Relaxed structures from a DFT study of an O vacancy holding one H in amorphous In-W oxide (In:W = 14:1)

They can include metastable forms and reference structures, such as a clean host or a free molecule. Learned potentials proposed many of the starting structures, and made any amorphous part.

A periodic cell (HIn56O95W4, charge +1), relaxed in r2SCAN:
156
Lattice="12.7153 0 0 0 12.7153 0 0 0 12.7153" pbc="T T T"
O 11.226 4.141 0.032
O 5.354 1.02 0.097
In 3.005 1.587 0.096
In 0.572 4.515 0.135
O 7.067 11.409 0.109
O 12.693 0.141 0.246
In 7.633 4.528 0.202
O 2.842 12.225 0.179
In 6.29 7.935 0.378
In 4.834 11.617 0.394
O 4.66 9.446 0.494
O 1.127 2.523 0.609
O 9.688 6.514 0.682
In 8.853 10.508 0.733
O 4.745 6.622 0.854
O 2.293 5.354 0.99
O 8.063 8.645 1.158
In 11.931 11.258 1.163
In 3.28 8.181 1.478
O 1.074 7.963 1.636
O 6.018 4.061 1.692
O 7.635 1.017 1.91
In 5.591 2.01 1.905
O 11.113 2.075 1.992
O 8.633 4.187 1.974
O 10.406 9.008 1.996
O 10.053 11.7 1.964
In 4.185 5.023 2.127
In 10.708 4.177 2.165
W 9.393 7.503 2.208
O 3.383 1.731 2.342
O 0.061 4.435 2.446
O 5.071 11.914 2.428
In 1.362 2.698 2.694
In 9.685 0.957 2.871
In 1.356 5.979 2.89
O 7.742 6.843 2.859
O 10.614 6.291 3.009
O 0.114 11.063 2.986
O 3.265 6.818 3.094
O 2.787 9.523 3.106
In 6.95 12.183 3.29
O 2.693 4.197 3.418
In 7.248 4.836 3.416
In 0.816 9.119 3.408
O 8.154 10.531 3.457
O 5.543 8.999 3.578
In 10.225 10.471 3.916
O 5.578 2.292 3.995
In 4.237 10.655 3.97
O 5.277 5.27 4.051
O 9.97 3.447 4.156
O 9.421 8.266 4.208
In 3.815 1.017 4.332
In 4.753 7.298 4.439
O 8.319 0.637 4.519
O 0.894 1.764 4.482
O 0.579 7.127 4.454
In 7.41 8.771 4.468
In 0.361 12.48 4.525
O 10.871 12.543 4.5
O 11.813 9.281 4.692
O 2.608 12.03 4.76
O 5.461 12.307 4.84
In 11.158 7.159 4.904
In 7.145 2.195 5.343
In 3.709 4.344 5.25
O 7.714 4.272 5.457
O 6.497 7.324 5.732
O 3.26 2.32 5.924
W 9.973 3.751 5.913
O 9.995 5.647 5.895
O 1.806 4.796 6.051
O 3.571 7.032 6.105
O 11.623 3.152 6.218
O 7.302 10.071 6.201
O 4.401 10.152 6.241
In 9.697 0.122 6.301
In 1.077 2.889 6.438
In 1.469 6.895 6.438
O 10.015 10.637 6.411
O 0.375 11.565 6.417
O 9.04 2.251 6.503
In 12.098 9.593 6.739
In 2.548 11.186 6.772
In 5.936 11.807 6.762
O 4.974 4.368 6.938
In 6.731 5.614 6.932
O 1.519 9.087 6.934
O 6.238 1.376 6.963
O 11.886 7.315 6.958
In 4.517 8.418 7.374
O 7.968 12.175 7.481
W 8.569 9.99 7.562
O 4.098 12.535 7.595
In 4.445 2.148 7.685
O 9.331 8.385 7.749
O 10.85 0.542 8.03
O 0.843 1.526 8.01
O 9.957 4.22 7.982
In 10.163 6.387 7.995
O 5.466 6.825 8.288
O 2.156 6.544 8.438
In 12.692 12.317 8.428
O 0.247 4.038 8.487
In 3.834 5.338 8.487
In 11.306 2.613 8.681
O 8.048 5.98 8.673
O 12.132 10.037 8.729
In 7.338 1.275 8.797
O 7.285 9.926 8.849
H 9.511 10.863 8.789
O 1.926 11.468 8.848
O 3.328 3.336 9.001
O 6.694 3.377 8.972
O 3.62 9.125 9.072
In 1.504 9.267 9.14
O 9.294 2.038 9.506
In 0.532 5.867 9.54
O 5.191 1.3 9.597
In 8.533 3.997 9.621
In 3.736 12.46 9.696
In 1.43 2.731 9.804
O 11.127 5.808 9.872
In 6.551 6.763 10.092
O 0.304 7.896 10.179
In 9.928 0.112 10.357
O 4.856 5.334 10.394
O 11.885 11.968 10.413
O 7.733 12.692 10.399
O 12.185 2.235 10.586
In 11.108 9.809 10.556
O 2.306 0.991 10.725
In 5.294 3.127 10.691
In 7.082 10.678 10.782
O 4.913 11.203 10.887
O 1.579 4.71 10.974
O 6.153 8.64 11.032
O 10.102 7.827 11.129
In 3.986 9.25 11.114
O 1.888 10.018 11.215
O 9.182 4.95 11.343
O 9.318 10.612 11.359
In 1.186 11.976 11.538
W 10.56 6.194 11.639
O 7.193 2.913 11.705
In 3.432 5.56 11.921
O 7.053 6.28 12.043
O 2.827 7.619 11.965
In 0.8 8.289 12.219
O 9.704 0.878 12.289
O 3.948 3.428 12.272
O 12.257 6.449 12.327
In 7.57 0.897 12.409
O 12.067 9.802 12.434
In 11.555 1.896 12.598

A periodic cell (HIn56O95W4, charge +1), relaxed in HSE06:
156
Lattice="12.7153 0 0 0 12.7153 0 0 0 12.7153" pbc="T T T"
O 5.362 1.013 0.14
In 3.03 1.607 0.115
O 11.258 4.092 0.051
In 0.581 4.49 0.139
O 7.054 11.41 0.112
O 12.648 0.117 0.223
In 7.655 4.548 0.197
O 2.857 12.258 0.187
In 6.29 7.916 0.334
In 4.83 11.622 0.434
O 4.663 9.449 0.502
O 1.151 2.508 0.64
O 9.689 6.536 0.65
In 8.825 10.489 0.738
O 4.75 6.618 0.836
O 2.296 5.344 0.982
O 8.037 8.635 1.143
In 11.922 11.235 1.163
In 3.287 8.184 1.479
O 1.079 7.968 1.63
O 6.027 4.075 1.704
O 7.64 0.984 1.922
In 5.623 2.036 1.911
O 11.07 2.055 1.997
O 8.641 4.224 1.969
O 10.372 9.004 1.978
O 10.046 11.664 1.951
In 4.194 5.034 2.122
In 10.718 4.158 2.154
W 9.39 7.492 2.186
O 3.413 1.747 2.359
O 0.073 4.434 2.446
O 5.065 11.883 2.468
In 1.388 2.707 2.711
O 7.759 6.838 2.831
In 9.679 0.899 2.856
In 1.37 5.98 2.876
O 10.615 6.311 2.983
O 0.146 11.059 2.96
O 3.284 6.818 3.076
O 2.787 9.512 3.114
In 6.937 12.188 3.322
O 2.701 4.211 3.41
In 7.258 4.858 3.423
In 0.82 9.114 3.397
O 8.145 10.543 3.496
O 5.541 8.996 3.646
In 10.208 10.448 3.926
O 5.632 2.214 3.991
O 5.265 5.235 4.044
In 4.229 10.625 4.005
O 10.016 3.534 4.162
O 9.421 8.272 4.191
In 3.854 0.984 4.315
O 0.575 7.115 4.437
In 4.773 7.268 4.441
O 8.336 0.638 4.522
O 0.877 1.74 4.466
In 7.419 8.778 4.492
In 0.361 12.455 4.516
O 10.871 12.499 4.489
O 11.826 9.288 4.689
O 2.621 12.029 4.776
In 11.153 7.169 4.883
O 5.466 12.264 4.874
In 3.705 4.323 5.247
In 7.17 2.191 5.36
O 7.72 4.26 5.441
O 6.567 7.225 5.624
O 3.29 2.297 5.892
W 9.991 3.777 5.908
O 9.994 5.673 5.905
O 1.802 4.755 6.036
O 3.534 7.031 6.056
O 11.638 3.208 6.217
In 9.7 0.117 6.291
O 7.303 10.029 6.254
O 4.371 10.14 6.292
In 1.081 2.854 6.404
In 1.441 6.855 6.421
O 10.016 10.635 6.424
O 0.386 11.554 6.414
O 9.079 2.267 6.468
In 12.125 9.581 6.742
In 2.551 11.212 6.787
In 5.942 11.781 6.785
O 4.981 4.369 6.927
In 6.721 5.625 6.913
O 11.887 7.327 6.923
O 6.253 1.393 6.983
O 1.536 9.069 6.971
In 4.313 8.395 7.411
O 7.965 12.169 7.474
W 8.588 10.003 7.588
O 4.124 12.528 7.627
In 4.437 2.124 7.676
O 9.345 8.406 7.784
O 10.886 0.593 7.96
O 0.874 1.528 7.986
O 9.959 4.238 7.98
In 10.157 6.407 7.975
O 5.426 6.849 8.243
O 2.161 6.484 8.39
In 12.684 12.338 8.412
O 0.229 4.034 8.528
In 3.837 5.299 8.475
O 8.014 5.984 8.646
In 11.303 2.625 8.68
O 12.122 10.018 8.74
In 7.322 1.286 8.819
H 9.542 10.908 8.786
O 1.915 11.495 8.842
O 7.35 9.951 8.9
O 3.304 3.314 8.955
O 6.71 3.376 9.03
O 3.561 9.117 9.134
In 1.468 9.312 9.171
O 9.289 2.044 9.486
In 0.554 5.857 9.547
O 5.18 1.32 9.61
In 8.55 4.022 9.601
In 3.738 12.478 9.716
In 1.422 2.72 9.789
O 11.126 5.873 9.841
In 6.506 6.773 10.051
O 0.381 7.861 10.191
In 9.911 0.155 10.376
O 4.825 5.339 10.377
O 11.838 11.992 10.374
O 7.726 12.711 10.412
O 12.181 2.21 10.577
In 11.076 9.884 10.56
O 2.303 0.994 10.732
In 5.319 3.135 10.711
In 7.061 10.699 10.801
O 4.896 11.213 10.902
O 1.583 4.704 10.987
O 6.121 8.636 11.017
O 10.099 7.86 11.112
In 3.964 9.271 11.149
O 1.866 10.056 11.238
O 9.214 4.963 11.32
O 9.295 10.626 11.385
W 10.558 6.243 11.601
In 1.201 12.009 11.562
O 7.181 2.909 11.766
In 3.425 5.571 11.919
O 7.039 6.261 11.989
O 2.823 7.639 12
In 0.792 8.294 12.219
O 9.688 0.907 12.291
O 3.957 3.43 12.258
O 12.232 6.441 12.307
In 7.565 0.896 12.431
O 12.054 9.799 12.419
In 11.544 1.893 12.604

A periodic cell (In56O96W4), relaxed in r2SCAN:
156
Lattice="12.7153 0 0 0 12.7153 0 0 0 12.7153" pbc="T T T"
O 5.281 0.993 0.143
In 2.968 1.532 0.132
O 11.234 4.168 0.068
O 12.555 0.083 0.175
In 0.584 4.514 0.151
In 7.618 4.494 0.183
O 2.79 12.169 0.316
In 6.284 7.938 0.35
In 4.796 11.573 0.411
O 4.674 9.403 0.47
O 1.095 2.5 0.658
O 9.699 6.529 0.684
O 4.773 6.605 0.884
In 11.547 11.203 0.913
O 2.302 5.348 1.001
In 8.551 10.613 1.017
O 8.042 8.611 1.17
In 3.279 8.158 1.474
O 1.06 7.917 1.616
O 6.009 4.031 1.71
O 7.552 1.006 1.946
O 8.637 4.192 1.939
O 10.425 9.051 1.941
In 5.528 1.994 1.956
O 11.156 2.114 2.083
O 9.932 11.838 2.06
In 10.71 4.214 2.196
In 4.193 5.034 2.151
W 9.407 7.53 2.187
O 3.35 1.702 2.381
O 0.068 4.45 2.476
O 5.084 11.885 2.456
In 1.336 2.694 2.75
In 9.627 1.063 2.89
In 1.353 5.994 2.92
O 7.814 6.828 2.928
O 12.553 11.034 2.857
O 10.635 6.341 3.023
O 2.729 9.555 3.028
O 3.26 6.829 3.125
In 0.734 9.172 3.308
O 8.099 10.545 3.303
O 2.71 4.189 3.417
In 7.273 4.815 3.406
In 6.911 12.238 3.43
O 5.551 8.976 3.559
In 10.301 10.512 3.788
In 4.214 10.611 3.96
O 5.555 2.259 4.051
O 9.837 3.456 4.133
O 5.307 5.29 4.06
O 9.442 8.38 4.168
In 3.783 0.956 4.364
O 0.875 1.706 4.509
O 0.567 7.157 4.476
In 4.762 7.304 4.468
In 7.427 8.815 4.483
In 0.307 12.414 4.477
O 8.308 0.699 4.56
O 10.834 12.495 4.57
O 11.813 9.329 4.749
O 2.55 11.97 4.71
In 11.137 7.22 4.934
O 5.42 12.262 4.926
In 3.751 4.29 5.245
In 7.11 2.22 5.441
O 7.664 4.295 5.466
O 6.48 7.435 5.817
O 3.267 2.299 5.91
W 9.974 3.824 5.889
O 9.882 5.709 5.875
O 11.678 3.405 6.048
O 1.844 4.777 6.021
O 7.466 10.2 6.098
O 3.676 7.062 6.18
O 4.345 10.095 6.162
In 9.759 0.212 6.346
In 1.593 6.906 6.39
O 0.372 11.536 6.41
O 9.062 2.327 6.513
In 1.07 2.868 6.475
In 2.515 11.11 6.737
In 12.091 9.591 6.818
O 10.095 10.698 6.83
O 5.009 4.346 6.929
In 6.736 5.635 6.911
O 1.477 9.031 6.93
In 5.915 11.691 6.865
O 6.21 1.284 7.004
O 11.724 7.372 6.999
In 4.79 8.485 7.395
O 8.973 8.36 7.599
O 8.15 12.269 7.577
O 4.032 12.478 7.577
O 11.221 0.887 7.657
In 4.356 1.999 7.696
W 8.541 10.093 7.667
O 1.29 1.444 8.014
O 9.978 4.246 7.984
In 10.072 6.447 7.996
O 5.52 6.779 8.316
O 2.154 6.421 8.381
O 6.603 10.266 8.413
In 0.049 12.412 8.396
O 0.278 3.916 8.451
In 3.88 5.321 8.46
O 8.055 5.933 8.699
In 7.351 1.22 8.822
In 11.264 2.669 8.775
O 12.151 9.913 8.837
O 1.892 11.38 8.815
O 6.723 3.297 8.974
O 3.644 9.011 9.027
O 3.419 3.308 9.066
In 1.519 9.195 9.131
O 9.341 1.969 9.524
In 0.548 5.764 9.492
O 8.951 10.306 9.498
O 5.166 1.198 9.607
In 8.539 3.95 9.624
In 3.637 12.389 9.673
In 1.487 2.657 9.832
O 11.133 5.807 9.867
In 6.574 6.703 10.112
O 0.467 7.732 10.171
O 11.731 12.06 10.231
O 4.871 5.308 10.407
In 6.924 10.707 10.53
O 7.739 12.698 10.492
O 12.217 2.297 10.634
In 5.231 3.074 10.638
In 10.969 9.923 10.568
In 9.889 0.151 10.691
O 2.264 0.881 10.803
O 4.825 11.185 10.887
O 1.577 4.648 10.978
O 6.219 8.643 10.958
O 10.121 7.851 11.141
In 4.024 9.179 11.06
O 2.025 9.969 11.163
O 9.186 4.943 11.338
W 10.572 6.202 11.621
O 7.115 2.908 11.691
In 1.177 11.803 11.685
In 3.434 5.5 11.921
O 2.887 7.566 11.983
O 7.07 6.279 12.062
O 9.862 10.965 12.085
In 0.858 8.231 12.167
O 12.357 9.908 12.235
O 3.904 3.37 12.256
O 12.252 6.447 12.329
O 9.594 1.189 12.449
In 7.458 0.912 12.456
In 11.596 1.944 12.675
O 6.961 11.357 12.673

A periodic cell (In56O96W4), relaxed in HSE06:
156
Lattice="12.7153 0 0 0 12.7153 0 0 0 12.7153" pbc="T T T"
O 12.491 0.015 0.073
O 11.282 4.08 0.071
In 0.599 4.474 0.149
O 5.322 1.011 0.176
In 3.037 1.595 0.187
In 7.617 4.547 0.156
In 6.307 7.911 0.292
O 2.853 12.246 0.445
O 4.718 9.41 0.51
In 4.84 11.595 0.473
O 9.698 6.551 0.638
O 1.123 2.463 0.703
O 4.817 6.563 0.845
In 11.531 11.134 0.884
O 2.317 5.312 0.98
In 8.535 10.62 1.045
O 8.023 8.627 1.147
In 3.312 8.16 1.467
O 1.065 7.896 1.624
O 6.024 4.024 1.723
O 7.597 0.956 1.94
O 8.637 4.21 1.898
O 10.396 9.051 1.932
In 5.6 1.999 1.972
O 11.126 2.091 2.095
In 4.205 5.017 2.148
W 9.393 7.52 2.149
O 9.959 11.793 2.07
In 10.714 4.192 2.162
O 3.409 1.783 2.42
O 0.074 4.458 2.452
O 5.085 11.91 2.513
In 1.351 2.723 2.787
O 7.82 6.797 2.831
O 12.587 11.012 2.824
In 9.628 1 2.863
In 1.374 6.003 2.88
O 10.619 6.362 2.987
O 2.718 9.546 3.012
O 3.31 6.827 3.062
In 0.73 9.153 3.296
O 2.687 4.238 3.431
In 7.295 4.823 3.409
O 8.089 10.586 3.352
In 6.895 12.279 3.517
O 5.554 9.004 3.65
In 10.297 10.492 3.795
O 5.703 2.01 4.041
O 5.286 5.207 4.046
In 4.183 10.583 3.967
O 9.868 3.627 4.13
O 9.417 8.386 4.142
In 3.83 0.92 4.347
O 0.538 7.138 4.421
In 4.821 7.254 4.423
O 0.846 1.692 4.509
In 0.325 12.382 4.456
O 8.372 0.699 4.573
In 7.436 8.878 4.559
O 10.884 12.459 4.559
O 2.538 11.973 4.721
O 11.824 9.329 4.757
In 11.103 7.236 4.888
O 5.379 12.129 4.98
In 3.675 4.341 5.282
In 7.168 2.185 5.498
O 7.648 4.26 5.454
O 6.588 7.271 5.605
O 3.339 2.289 5.865
W 9.971 3.912 5.883
O 9.816 5.796 5.901
O 11.675 3.565 6.035
O 1.744 4.689 6.024
O 3.502 6.912 5.964
O 4.225 9.998 6.236
O 7.477 10.224 6.203
In 9.909 0.273 6.342
In 1.393 6.785 6.373
O 0.361 11.532 6.44
O 9.133 2.371 6.481
In 1.002 2.8 6.465
In 12.108 9.573 6.841
O 10.171 10.711 6.833
In 2.453 11.124 6.762
O 5.003 4.346 6.912
In 6.699 5.658 6.868
O 11.81 7.313 6.919
In 5.751 11.509 6.897
O 6.246 1.161 7.007
O 1.53 8.989 7.005
In 4.09 8.281 7.407
O 11.424 1.116 7.496
O 3.965 12.442 7.599
In 4.367 1.936 7.667
O 9.054 8.476 7.675
W 8.607 10.23 7.732
O 8.484 12.332 7.698
O 1.421 1.461 8.013
O 9.962 4.321 7.993
In 10.048 6.533 7.976
O 5.383 6.839 8.208
O 2.206 6.377 8.304
In 0.07 12.543 8.387
O 0.291 3.915 8.501
In 3.89 5.221 8.478
O 6.713 10.567 8.492
O 7.962 5.963 8.646
In 7.375 1.174 8.806
In 11.246 2.75 8.813
O 12.075 9.661 8.879
O 1.814 11.415 8.868
O 6.722 3.237 8.968
O 3.456 3.247 9.07
O 3.526 9.1 9.141
In 1.42 9.281 9.243
O 9.351 2.016 9.499
In 0.604 5.755 9.498
O 5.158 1.171 9.585
In 8.501 3.986 9.577
O 8.928 10.306 9.578
In 3.628 12.395 9.694
In 1.511 2.647 9.844
O 11.159 5.929 9.805
In 6.486 6.772 10.011
O 11.541 12.019 9.993
O 0.657 7.652 10.243
O 4.864 5.324 10.379
O 7.723 0.037 10.531
O 12.248 2.221 10.608
In 5.253 3.041 10.621
In 10.903 9.962 10.568
In 6.906 10.76 10.588
In 9.856 0.186 10.665
O 2.304 0.885 10.861
O 6.164 8.666 10.929
O 4.788 11.21 10.944
O 1.605 4.627 10.986
O 10.057 7.871 11.11
In 4.001 9.217 11.138
O 9.235 4.95 11.276
O 2.006 10.013 11.284
W 10.554 6.254 11.554
O 7.114 2.942 11.706
In 1.317 11.858 11.822
In 3.466 5.518 11.929
O 7.08 6.289 11.945
O 2.904 7.593 12.055
O 9.844 10.994 12.115
O 3.942 3.385 12.224
In 0.841 8.207 12.219
O 12.276 9.814 12.215
O 12.206 6.42 12.3
O 9.611 1.207 12.423
In 7.489 0.957 12.471
In 11.604 1.919 12.679
O 6.964 11.369 12.689

A periodic cell (HIn56O95W4, net moment 1 μB), relaxed in r2SCAN:
156
Lattice="12.7153 0 0 0 12.7153 0 0 0 12.7153" pbc="T T T"
O 6.842 11.437 0.006
O 11.172 4.255 0.056
O 5.277 1.011 0.15
In 2.994 1.607 0.182
In 0.614 4.521 0.162
In 7.494 4.563 0.195
In 6.257 7.921 0.252
O 12.487 0.165 0.357
O 2.718 12.256 0.435
O 9.76 6.643 0.548
O 4.662 9.411 0.49
In 4.696 11.619 0.517
O 8.154 8.751 0.58
O 0.08 9.908 0.565
O 1.085 2.52 0.691
O 4.783 6.554 0.805
In 11.375 11.312 0.94
O 2.369 5.265 1.008
In 8.333 10.752 1.233
In 3.254 8.089 1.436
O 6.01 4.082 1.73
O 1.021 7.68 1.676
O 7.608 0.978 1.937
In 5.626 2.051 1.914
O 10.343 9.125 1.882
O 11.023 2.197 2.03
O 8.584 4.532 1.985
W 9.442 7.581 2.065
In 10.655 4.26 2.232
In 4.136 4.979 2.158
O 9.831 11.813 2.225
O 3.421 1.911 2.386
O 0.023 4.486 2.37
O 7.702 7.163 2.588
O 4.958 12.008 2.556
In 0.618 9.461 2.675
In 1.322 2.773 2.773
O 2.668 9.638 2.779
In 9.637 1.07 2.984
In 1.32 6.022 2.974
O 10.54 6.4 2.973
O 12.375 11.244 2.962
O 3.291 6.828 3.086
O 7.872 10.572 3.311
O 2.579 4.278 3.544
In 7.272 5.121 3.527
In 6.813 12.377 3.568
O 5.457 8.94 3.676
In 4.107 10.53 3.937
O 5.783 1.863 4.001
O 5.222 5.125 4.038
In 10.369 10.546 3.973
O 9.448 8.445 4.132
In 3.86 0.853 4.238
O 9.861 3.517 4.157
In 7.408 8.813 4.428
In 4.756 7.197 4.49
In 0.359 12.518 4.456
O 0.883 1.805 4.551
O 12.004 9.168 4.564
O 2.537 11.966 4.641
O 10.911 12.712 4.553
O 8.355 0.659 4.666
O 0.323 6.495 4.705
In 11.094 7.223 4.933
O 5.342 12.019 5.013
In 3.728 4.183 5.287
O 6.789 6.948 5.253
In 7.171 2.202 5.53
O 7.677 4.244 5.468
O 3.474 2.146 5.842
W 9.986 3.915 5.914
O 9.793 5.787 5.912
O 3.459 6.772 5.995
O 11.708 3.603 6.065
O 4.143 9.912 6.24
O 7.383 10.087 6.184
O 10.054 10.559 6.249
In 9.978 0.365 6.345
O 0.394 11.563 6.316
O 2.047 4.525 6.466
In 1.335 6.596 6.472
O 9.141 2.372 6.553
In 1.005 2.732 6.572
In 12.201 9.563 6.646
In 2.459 11.185 6.712
O 5.108 4.199 6.91
In 6.722 5.621 6.879
In 5.674 11.364 6.916
O 6.432 0.993 7.04
O 1.541 8.868 7.004
O 11.735 7.344 7.06
In 3.774 8.209 7.472
W 8.663 10.231 7.53
O 11.471 1.129 7.573
O 4.003 12.449 7.581
In 4.529 1.886 7.651
O 9.129 8.515 7.801
O 8.901 12.152 7.891
O 9.941 4.319 8.017
O 1.419 1.381 8.088
In 10.057 6.525 8.101
O 5.348 6.83 8.07
In 3.819 5.109 8.354
O 2.255 6.474 8.417
In 0.006 12.377 8.405
O 0.323 3.93 8.504
O 12.046 10.261 8.544
O 6.857 10.617 8.488
O 7.952 5.95 8.67
O 1.881 11.426 8.782
In 7.468 1.082 8.866
In 11.267 2.777 8.904
O 6.715 3.141 8.951
O 3.518 3.146 9.075
O 3.396 9.157 9.175
In 1.209 9.405 9.198
H 8.901 10.161 9.397
O 5.236 1.061 9.618
O 9.384 1.95 9.557
In 8.465 3.925 9.587
In 0.627 5.809 9.564
In 3.524 12.457 9.672
In 1.519 2.655 9.856
O 11.232 5.521 9.916
In 6.366 6.756 9.946
O 0.351 7.779 10.156
O 4.818 5.299 10.293
O 12.01 12.342 10.387
O 7.849 12.584 10.525
In 5.23 2.98 10.615
In 6.628 10.8 10.592
In 10.015 12.677 10.695
O 12.256 2.533 10.758
O 10.019 7.477 10.845
O 2.263 0.938 10.894
O 6.007 8.65 10.866
O 1.654 4.663 10.987
O 4.613 11.227 10.974
In 3.797 9.238 11.162
O 1.752 10.044 11.215
In 9.064 9.207 11.262
O 9.155 4.75 11.37
W 10.617 5.888 11.611
O 7.094 2.902 11.729
In 1.083 11.927 11.816
In 3.478 5.516 11.91
O 7.065 6.303 11.885
O 2.75 7.585 12.036
O 3.955 3.393 12.228
In 0.692 8.271 12.18
O 9.827 10.902 12.19
O 12.291 6.388 12.289
In 7.502 0.913 12.445
O 9.637 1.054 12.418
In 11.548 1.97 12.671

A periodic cell (HIn56O95W4, net moment 1 μB), relaxed in HSE06:
156
Lattice="12.7153 0 0 0 12.7153 0 0 0 12.7153" pbc="T T T"
O 11.175 4.253 0.058
O 5.279 0.996 0.164
In 2.995 1.615 0.183
In 0.613 4.503 0.176
In 7.507 4.574 0.198
In 6.235 7.924 0.22
O 12.454 0.136 0.313
O 2.73 12.272 0.391
O 4.648 9.419 0.488
In 4.7 11.624 0.523
O 9.736 6.594 0.584
O 8.126 8.733 0.601
O 0.064 9.852 0.594
O 1.083 2.504 0.713
O 4.775 6.569 0.806
In 11.388 11.272 0.934
O 2.375 5.24 1.008
In 8.317 10.732 1.239
In 3.254 8.091 1.449
O 5.997 4.094 1.727
O 1.044 7.667 1.7
O 7.616 0.938 1.914
In 5.644 2.069 1.885
O 10.332 9.081 1.859
O 10.969 2.187 2.012
O 8.571 4.51 1.993
W 9.434 7.557 2.068
In 10.651 4.254 2.219
In 4.143 4.999 2.164
O 9.848 11.75 2.23
O 3.438 1.912 2.381
O 0.025 4.473 2.374
O 7.712 7.148 2.627
O 4.944 11.991 2.564
In 0.634 9.449 2.678
In 1.35 2.779 2.782
O 2.674 9.629 2.802
In 9.629 1.009 2.94
In 1.323 6.011 2.981
O 10.53 6.401 2.992
O 12.41 11.241 2.957
O 3.301 6.822 3.089
O 7.816 10.574 3.285
O 2.599 4.281 3.535
In 7.272 5.121 3.528
In 6.803 12.381 3.558
O 5.442 8.95 3.747
In 4.103 10.54 3.949
O 5.824 1.831 3.957
O 5.228 5.124 4.046
In 10.409 10.527 3.982
O 9.452 8.48 4.129
In 3.894 0.863 4.217
O 9.892 3.585 4.162
In 7.41 8.821 4.429
O 0.873 1.797 4.538
In 4.76 7.187 4.494
In 0.367 12.511 4.453
O 8.369 0.672 4.63
O 12.021 9.169 4.561
O 2.563 12.002 4.642
O 10.908 12.656 4.564
O 0.328 6.508 4.703
In 11.097 7.229 4.922
O 5.36 12.017 5.023
In 3.726 4.191 5.295
O 6.782 6.961 5.266
In 7.186 2.203 5.497
O 7.667 4.245 5.459
O 3.549 2.155 5.817
W 9.986 3.926 5.91
O 9.788 5.791 5.91
O 3.474 6.78 6.002
O 11.693 3.595 6.079
O 7.379 10.064 6.202
In 9.967 0.382 6.327
O 4.105 9.954 6.29
O 10.055 10.509 6.28
O 0.434 11.547 6.301
O 2.001 4.509 6.388
O 9.148 2.385 6.524
In 1.36 6.579 6.454
In 0.973 2.742 6.559
In 12.247 9.535 6.642
In 2.493 11.294 6.719
O 5.096 4.237 6.926
In 6.702 5.643 6.871
In 5.678 11.363 6.919
O 6.446 1.069 7.045
O 11.673 7.376 7.03
O 1.525 8.769 7.026
In 3.748 8.223 7.472
W 8.666 10.233 7.523
O 11.449 1.099 7.579
O 4.041 12.492 7.599
In 4.552 1.92 7.652
O 8.856 12.168 7.818
O 9.095 8.529 7.861
O 9.953 4.328 8.015
In 10.026 6.53 8.042
O 1.389 1.393 8.055
O 5.336 6.844 8.086
In 3.848 5.121 8.396
O 2.238 6.397 8.4
In 0.012 12.364 8.39
O 0.305 3.925 8.521
O 12.102 10.261 8.52
O 6.848 10.639 8.487
O 7.939 5.959 8.648
O 1.914 11.44 8.776
In 7.474 1.106 8.869
In 11.267 2.748 8.901
O 6.727 3.163 9.017
O 3.517 3.151 9.064
O 3.36 9.087 9.208
In 1.217 9.403 9.203
H 8.916 10.247 9.363
O 9.376 1.971 9.544
O 5.246 1.085 9.628
In 8.493 3.952 9.565
In 0.626 5.8 9.576
In 3.549 12.483 9.682
In 1.514 2.658 9.834
O 11.216 5.576 9.916
In 6.356 6.76 9.945
O 0.387 7.768 10.17
O 4.807 5.314 10.32
O 11.992 12.333 10.352
O 7.857 12.586 10.511
In 5.247 2.981 10.637
In 6.626 10.8 10.579
In 10.015 12.654 10.707
O 12.254 2.511 10.753
O 2.26 0.95 10.872
O 5.985 8.646 10.863
O 1.639 4.66 11.003
O 10.06 7.517 10.97
O 4.617 11.224 10.958
In 3.773 9.255 11.176
O 1.728 10.067 11.218
In 9.038 9.212 11.293
O 9.162 4.77 11.354
W 10.627 5.9 11.612
O 7.072 2.89 11.806
In 1.087 11.961 11.781
In 3.462 5.515 11.921
O 7.049 6.297 11.878
O 2.746 7.599 12.061
O 3.944 3.38 12.208
In 0.694 8.258 12.184
O 9.824 10.892 12.203
O 12.287 6.377 12.305
In 7.508 0.899 12.438
O 9.636 1.049 12.396
In 11.537 1.961 12.665
O 6.848 11.428 12.708
